Relaxed crystal structures

BaMg2Sn (I4/mmm), relaxed in r2SCAN:
{"group": "I4/mmm", "cell": {"a": 6.255, "c": 14.371}, "sites": [["Ba", "4d", 0, 0.5, 0.25], ["Mg", "8h", 0.2457, 0.2457, 0], ["Sn", "4e", 0, 0, 0.1404]]}

BaMg2Sn (Cmcm), relaxed in r2SCAN:
{"group": "Cmcm", "cell": {"a": 4.798, "b": 21.517, "c": 4.797}, "sites": [["Ba", "4c", 0, 0.6826, 0.25], ["Mg", "4c", 0, 0.0513, 0.25], ["Mg", "4c", 0, 0.4516, 0.25], ["Sn", "4c", 0, 0.8661, 0.25]]}

BaMg2Sn (Cmcm), relaxed in r2SCAN:
{"group": "Cmcm", "cell": {"a": 4.973, "b": 12.26, "c": 7.92}, "sites": [["Ba", "4c", 0, 0.4248, 0.25], ["Sn", "4c", 0, 0.7109, 0.25], ["Mg", "8f", 0, 0.1362, 0.0566]]}

BaMg2Sn (Pnma), relaxed in r2SCAN:
{"group": "Pnma", "cell": {"a": 9.436, "b": 7.793, "c": 6.677}, "sites": [["Ba", "4c", 0.0438, 0.25, 0.1228], ["Sn", "4c", 0.4028, 0.25, 0.8597], ["Mg", "8d", 0.1802, 0.0582, 0.5988]]}

BaMg2Sn (P4/nmm), relaxed in r2SCAN:
{"group": "P4/nmm", "origin": 2, "cell": {"a": 4.965, "c": 19.862}, "sites": [["Mg", "2c", 0.25, 0.25, -0.0017], ["Mg", "4f", 0.75, 0.25, 0.0902], ["Sn", "2c", 0.25, 0.25, 0.1746], ["Ba", "2c", 0.25, 0.25, 0.7717], ["Ba", "2c", 0.25, 0.25, 0.3652], ["Sn", "2c", 0.25, 0.25, 0.586], ["Mg", "2b", 0.75, 0.25, 0.5]]}

BaMg2Sn (P4/nmm), relaxed in r2SCAN:
{"group": "P4/nmm", "origin": 2, "cell": {"a": 4.864, "c": 21.326}, "sites": [["Mg", "2a", 0.75, 0.25, 0], ["Mg", "2c", 0.25, 0.25, 0.0903], ["Ba", "2c", 0.25, 0.25, 0.8361], ["Sn", "2c", 0.25, 0.25, 0.2261], ["Mg", "4f", 0.75, 0.25, 0.3041], ["Sn", "2c", 0.25, 0.25, 0.6123], ["Ba", "2c", 0.25, 0.25, 0.4348]]}

BaMg2Sn (Cmcm), relaxed in r2SCAN:
{"group": "Cmcm", "cell": {"a": 4.837, "b": 21.602, "c": 4.963}, "sites": [["Ba", "4c", 0, 0.3854, 0.25], ["Mg", "4c", 0, 0.0374, 0.25], ["Mg", "4c", 0, 0.7501, 0.25], ["Sn", "4c", 0, 0.172, 0.25]]}

BaMg2Sn (P4/nmm), relaxed in r2SCAN:
{"group": "P4/nmm", "origin": 2, "cell": {"a": 4.938, "c": 100.788}, "sites": [["Mg", "2a", 0.75, 0.25, 0], ["Mg", "2c", 0.25, 0.25, 0.018], ["Mg", "2c", 0.25, 0.25, 0.982], ["Mg", "4f", 0.75, 0.25, 0.036], ["Mg", "2c", 0.25, 0.25, 0.0543], ["Mg", "2c", 0.25, 0.25, 0.9461], ["Mg", "4f", 0.75, 0.25, 0.0727], ["Mg", "2c", 0.25, 0.25, 0.0898], ["Mg", "4f", 0.75, 0.25, 0.1341], ["Mg", "4f", 0.75, 0.25, 0.2158], ["Mg", "4f", 0.75, 0.25, 0.297], ["Mg", "4f", 0.75, 0.25, 0.3782], ["Mg", "4f", 0.75, 0.25, 0.4594], ["Sn", "2c", 0.25, 0.25, 0.1182], ["Sn", "2c", 0.25, 0.25, 0.1987], ["Sn", "2c", 0.25, 0.25, 0.2799], ["Sn", "2c", 0.25, 0.25, 0.3611], ["Sn", "2c", 0.25, 0.25, 0.4423], ["Sn", "2c", 0.25, 0.25, 0.8483], ["Sn", "2c", 0.25, 0.25, 0.767], ["Sn", "2c", 0.25, 0.25, 0.6858], ["Sn", "2c", 0.25, 0.25, 0.6047], ["Sn", "2c", 0.25, 0.25, 0.5235], ["Ba", "2c", 0.25, 0.25, 0.1613], ["Ba", "2c", 0.25, 0.25, 0.2427], ["Ba", "2c", 0.25, 0.25, 0.3239], ["Ba", "2c", 0.25, 0.25, 0.4051], ["Ba", "2c", 0.25, 0.25, 0.4863], ["Ba", "2c", 0.25, 0.25, 0.8953], ["Ba", "2c", 0.25, 0.25, 0.8112], ["Ba", "2c", 0.25, 0.25, 0.7299], ["Ba", "2c", 0.25, 0.25, 0.6487], ["Ba", "2c", 0.25, 0.25, 0.5675]]}

Ba2Mg3Sn2 (Cmcm), relaxed in r2SCAN:
{"group": "Cmcm", "cell": {"a": 4.886, "b": 38.007, "c": 4.948}, "sites": [["Mg", "4c", 0, 0.0213, 0.25], ["Sn", "4c", 0, 0.0976, 0.25], ["Ba", "4c", 0, 0.435, 0.25], ["Mg", "4c", 0, 0.8587, 0.25], ["Mg", "4c", 0, 0.6413, 0.25], ["Sn", "4c", 0, 0.3126, 0.25], ["Ba", "4c", 0, 0.2135, 0.25]]}

BaMg2Sn (P4/nmm), relaxed in r2SCAN:
{"group": "P4/nmm", "origin": 2, "cell": {"a": 4.945, "c": 40.487}, "sites": [["Ba", "2c", 0.25, 0.25, 0.0341], ["Ba", "2c", 0.25, 0.25, 0.2362], ["Ba", "2c", 0.25, 0.25, 0.6241], ["Ba", "2c", 0.25, 0.25, 0.8321], ["Mg", "2c", 0.25, 0.25, 0.4135], ["Mg", "2c", 0.25, 0.25, 0.4991], ["Mg", "4f", 0.75, 0.25, 0.1009], ["Mg", "4f", 0.75, 0.25, 0.3036], ["Mg", "4f", 0.75, 0.25, 0.4548], ["Sn", "2c", 0.25, 0.25, 0.1435], ["Sn", "2c", 0.25, 0.25, 0.3433], ["Sn", "2c", 0.25, 0.25, 0.7396], ["Sn", "2c", 0.25, 0.25, 0.9417]]}
